Relaxed surfaces of CaMgPd2 (Fm-3m)

Miller indices refer to the conventional cell with roughly a = 6.6 Å. A slab's termination, or an adsorbate's site, needn't be the most stable one. Unless it was free, the lattice is the bulk crystal's, which may come from another functional.

A (110) slab (7 Ca, 7 Mg and 14 Pd atoms), relaxed in r2SCAN:
28
Lattice="4.7238 0 0 0 6.6804 0 0 0 29.1913" pbc="T T F"
Ca 0 0 7.096
Mg 0 3.34 7.585
Pd 2.362 1.851 7.706
Pd 2.362 4.829 7.706
Pd 0 1.525 9.641
Pd 0 5.156 9.641
Mg 2.362 0 9.726
Ca 2.362 3.34 10.025
Ca 0 0 12.126
Pd 2.362 1.626 12.306
Mg 0 3.34 12.278
Pd 2.362 5.054 12.306
Mg 2.362 0 14.596
Pd 0 1.607 14.596
Ca 2.362 3.34 14.596
Pd 0 5.073 14.596
Pd 2.362 1.626 16.886
Mg 0 3.34 16.913
Pd 2.362 5.054 16.886
Ca 0 0 17.065
Ca 2.362 3.34 19.166
Mg 2.362 0 19.465
Pd 0 1.525 19.55
Pd 0 5.156 19.55
Pd 2.362 1.851 21.485
Pd 2.362 4.829 21.485
Mg 0 3.34 21.606
Ca 0 0 22.095

A (331) slab (7 Ca, 7 Mg and 14 Pd atoms), relaxed in r2SCAN with the first 10 atoms held:
28
Lattice="4.7238 0 0 2.3619 10.2952 0 0 0 25.365" pbc="T T F"
Pd 2.362 5.96 10.958
Mg 4.724 4.335 11.341
Pd 2.362 2.709 11.725
Ca 4.724 1.084 12.108
Pd 4.724 9.753 12.491
Mg 2.362 8.128 12.874
Pd 4.724 6.502 13.257
Ca 2.362 4.877 13.64
Pd 4.724 3.251 14.024
Mg 2.362 1.626 14.407
Ca 4.724 0.076 7.437
Pd 4.724 8.648 8.149
Mg 2.362 7.115 8.378
Ca 2.362 3.768 8.788
Pd 4.724 5.61 8.874
Pd 4.724 2.142 9.541
Mg 2.362 0.549 9.834
Pd 2.362 9.323 10.076
Ca 4.724 7.638 10.681
Pd 4.724 0.177 14.87
Ca 4.724 8.629 15.037
Pd 2.362 6.833 15.794
Mg 4.724 5.443 16
Pd 2.362 3.819 16.128
Pd 2.362 0.367 16.854
Ca 4.724 2.207 17.009
Mg 2.362 9.09 17.338
Pd 4.724 7.746 17.5

A (311) slab (14 Ca, 14 Mg and 28 Pd atoms), relaxed in r2SCAN with the first 22 atoms held:
56
Lattice="8.1818 0 0 2.7273 9.0453 0 0 0 29.1195" pbc="T T F"
Pd 6.818 2.878 12.042
Pd 8.182 7.401 12.042
Mg 4.091 3.7 12.546
Mg 5.455 8.223 12.546
Pd 0 0 13.049
Pd 1.364 4.523 13.049
Ca 5.455 0.822 13.553
Ca 6.818 5.345 13.553
Pd 2.727 1.645 14.056
Pd 4.091 6.167 14.056
Mg 8.182 2.467 14.56
Mg 9.545 6.99 14.56
Pd 5.455 3.289 15.063
Pd 6.818 7.812 15.063
Ca 2.727 4.112 15.567
Ca 4.091 8.634 15.567
Pd 6.818 0.411 16.07
Pd 8.182 4.934 16.07
Mg 4.091 1.233 16.574
Mg 5.455 5.756 16.574
Pd 1.364 2.056 17.078
Pd 2.727 6.578 17.078
Ca 7.706 0.162 7.369
Pd 9.357 4.636 8.374
Pd 5.224 0.776 8.514
Mg 2.678 1.785 8.604
Mg 3.455 6.101 8.634
Ca 5.707 3.429 9.123
Pd 8.292 2.27 9.169
Pd 9.348 7.253 9.197
Ca 6.533 7.612 9.315
Pd 3.839 8.654 9.745
Pd 3.035 3.966 10.164
Mg 6.776 0.469 10.647
Mg 8.228 4.936 10.643
Pd 4.137 1.298 11.011
Pd 5.388 5.621 11.011
Ca 1.399 2.017 11.577
Ca 2.721 6.6 11.554
Ca 6.783 2.917 17.543
Ca 8.188 7.379 17.565
Pd 4.044 3.636 18.108
Pd 5.521 8.358 18.109
Mg 1.406 4.465 18.473
Mg 10.862 9.043 18.477
Pd 5.146 0.968 18.956
Pd 7.07 5.325 19.374
Ca 4.376 6.367 19.805
Pd 9.743 6.726 19.923
Ca 2.475 1.505 19.997
Pd 8.072 2.664 19.951
Mg 5.504 3.149 20.515
Mg 7.454 7.878 20.485
Pd 2.958 4.157 20.605
Pd 7.007 0.298 20.745
Ca 8.658 4.772 21.75
